Relaxed point defects in GaN (P63mc)

Each is one defect in a periodic cell, named by the atoms that it adds and removes. Nearby atoms may have rearranged, and its site needn't be the most stable one. Unless it was free, the lattice is the bulk crystal's, which may come from another functional.

Ti in place of one Ga atom (Ga35N36Ti, atomic moments summing to 0.9 μB), loosely relaxed in HSE06:
72
Lattice="9.5494 0 0 4.7747 8.27 0 0 0 10.3669" pbc="T T T"
Ga 3.203 1.844 0.003
Ga 6.353 1.837 0.004
Ga 11.157 4.606 0.003
Ga 6.386 7.342 0
Ga 12.727 7.337 0.005
N 4.781 4.593 1.946
N 3.186 1.837 1.957
N 6.364 1.836 1.956
N 9.549 1.833 1.995
N 7.96 4.594 1.952
N 11.144 4.591 1.957
N 6.37 7.347 1.953
N 9.553 7.35 1.953
N 12.733 7.346 1.958
Ga 1.595 0.914 2.599
Ga 4.775 0.916 2.595
Ga 7.955 0.915 2.603
Ga 3.19 3.677 2.589
Ga 6.369 3.674 2.589
Ga 9.549 3.674 2.6
Ga 4.777 6.428 2.59
Ga 7.963 6.432 2.591
Ga 11.142 6.429 2.594
N 4.782 0.92 4.546
N 3.193 3.679 4.54
N 6.374 3.678 4.542
N 4.783 6.437 4.542
N 7.968 6.436 4.544
N 11.148 6.435 4.545
N 1.598 0.923 4.557
N 7.966 0.92 4.556
N 9.559 3.677 4.557
Ga 3.193 1.843 5.178
Ga 6.372 1.842 5.179
Ga 9.555 1.84 5.196
Ga 4.783 4.598 5.177
Ga 7.964 4.598 5.177
Ga 11.153 4.598 5.179
Ga 6.375 7.352 5.179
Ga 9.557 7.354 5.184
Ga 12.74 7.35 5.18
N 3.196 1.843 7.128
N 6.362 1.841 7.13
N 4.781 4.594 7.131
N 7.955 4.596 7.128
N 11.154 4.597 7.129
N 6.37 7.343 7.13
N 12.736 7.341 7.132
N 9.553 7.351 7.139
N 9.551 1.835 7.166
Ga 1.617 0.909 7.758
Ga 4.778 0.919 7.775
Ga 7.94 0.906 7.756
Ga 3.191 3.677 7.773
Ga 6.37 3.675 7.772
Ga 9.556 3.697 7.759
Ga 4.78 6.43 7.772
Ga 7.962 6.43 7.772
Ga 11.145 6.43 7.775
N 1.662 0.898 9.701
N 4.778 0.92 9.728
N 7.905 0.886 9.713
N 3.198 3.683 9.728
N 6.38 3.675 9.727
N 9.568 3.743 9.7
N 4.783 6.442 9.727
N 7.97 6.437 9.722
N 11.147 6.431 9.727
Ti 9.548 1.832 10.317
Ga 4.788 4.6 10.361
Ga 7.963 4.613 10.366
Ga 9.559 7.353 10.366
